Relaxed structures: Fm-3m Ag(110) on Pnma ScAlO3(001)

3 cells of Ag(110) on 1 of ScAlO3(001), with [1-1-2] along [100]; the film is strained by +4.5% and +1.6% in the plane and −1.9% along its normal. The learned potential PET-MAD placed the film on the substrate, for up to three pairs of terminations. DFT then relaxed up to 6 Å on each side of the interface, with the rest of the substrate held and the rest of the film rigid, and the same atoms of each slab alone.

The interface (Ag24Al16O48Sc16), relaxed in r2SCAN+rVV10:
104
Lattice="5.2235 0 0 0 7.1831 0 0 0 44.8" pbc="T T F"
O 0.851 3.776 7.128
O 0.848 7 7.128
O 2.441 1.795 7.431
Sc 5.11 5.388 7.806
Sc 0.343 1.795 7.86
Al 2.489 0.04 7.981
Al 2.489 3.551 7.98
O 2.974 5.387 7.998
O 4.157 0.437 8.872
O 4.158 3.155 8.871
O 1.626 0.362 9.561
O 1.629 3.233 9.563
O 0.247 5.387 9.802
Sc 2.985 1.796 10.267
Al 5.206 0.008 10.39
Al 5.206 3.584 10.39
Sc 2.223 5.386 10.572
O 4.99 1.796 10.996
O 3.639 4.054 11.359
O 3.639 6.722 11.358
O 1.016 4.051 11.935
O 1.015 6.725 11.935
O 2.387 1.796 12.286
Sc 4.859 5.387 12.767
Al 2.612 0 12.871
Al 2.612 3.592 12.871
Sc 0.365 1.796 12.974
O 2.837 5.387 13.456
O 4.206 0.435 13.812
O 4.206 3.157 13.812
O 1.594 0.435 14.392
O 1.594 3.157 14.392
O 0.225 5.387 14.748
Sc 2.977 1.796 15.23
Al 0 0 15.333
Al 0 3.592 15.333
Sc 2.247 5.387 15.437
O 4.999 1.796 15.919
O 3.63 4.026 16.274
O 3.63 6.748 16.274
O 1.018 4.026 16.855
O 1.018 6.748 16.855
O 2.387 1.796 17.211
Sc 4.859 5.387 17.692
Al 2.612 0 17.796
Al 2.612 3.592 17.796
Sc 0.365 1.796 17.9
O 2.837 5.387 18.381
O 4.206 0.435 18.737
O 4.206 3.157 18.737
O 1.594 0.435 19.318
O 1.594 3.157 19.318
O 0.225 5.387 19.674
Sc 2.977 1.796 20.155
Al 0 0 20.259
Al 0 3.592 20.259
Sc 2.247 5.387 20.363
O 4.999 1.796 20.844
O 3.619 4.041 21.182
O 3.618 6.734 21.176
O 1.029 4.035 21.789
O 1.033 6.734 21.784
O 2.37 1.798 22.149
Sc 4.839 5.387 22.588
Al 2.607 0.023 22.735
Al 2.608 3.573 22.743
Sc 0.367 1.809 22.822
O 2.84 5.39 23.314
O 4.273 0.335 23.494
O 4.268 3.266 23.516
O 1.573 0.438 24.33
O 1.567 3.155 24.329
O 0.286 5.392 24.883
Al 5.082 0.038 25.062
Al 5.084 3.564 25.092
Sc 2.375 5.405 25.263
Sc 2.819 1.804 25.53
O 4.932 1.799 25.667
O 3.5 3.861 25.977
O 3.509 6.924 25.968
Ag 0.737 1.497 27.854
Ag 2.391 3.825 27.967
Ag 4.26 6.253 27.988
Ag 3.282 1.462 29.216
Ag 5.067 3.863 29.242
Ag 1.587 6.25 29.153
Ag 0.638 1.442 30.644
Ag 2.475 3.867 30.694
Ag 4.162 6.245 30.689
Ag 3.276 1.447 32.054
Ag 5.049 3.842 32.077
Ag 1.558 6.256 32.056
Ag 0.683 1.453 33.489
Ag 2.424 3.847 33.489
Ag 4.165 6.242 33.489
Ag 3.301 1.458 34.87
Ag 5.042 3.853 34.87
Ag 1.56 6.247 34.87
Ag 0.687 1.456 36.365
Ag 2.428 3.85 36.365
Ag 4.169 6.245 36.365
Ag 3.297 1.456 37.614
Ag 5.038 3.851 37.614
Ag 1.555 6.245 37.614

The strained slab of Fm-3m Ag(110) alone (Ag24), relaxed in r2SCAN+rVV10:
24
Lattice="5.2235 0 0 0 7.1831 0 0 0 23.04" pbc="T T F"
Ag 0.635 1.486 6.683
Ag 2.376 3.881 6.683
Ag 4.117 6.275 6.683
Ag 3.247 1.485 7.926
Ag 4.988 3.879 7.926
Ag 1.506 6.274 7.926
Ag 0.634 1.483 9.432
Ag 2.376 3.878 9.432
Ag 4.117 6.272 9.432
Ag 3.245 1.481 10.802
Ag 4.986 3.875 10.802
Ag 1.504 6.27 10.802
Ag 0.633 1.481 12.232
Ag 2.374 3.875 12.232
Ag 4.115 6.269 12.232
Ag 3.251 1.486 13.614
Ag 4.992 3.881 13.614
Ag 1.51 6.275 13.614
Ag 0.637 1.484 15.108
Ag 2.378 3.878 15.108
Ag 4.119 6.273 15.108
Ag 3.247 1.484 16.357
Ag 4.988 3.879 16.357
Ag 1.505 6.273 16.357
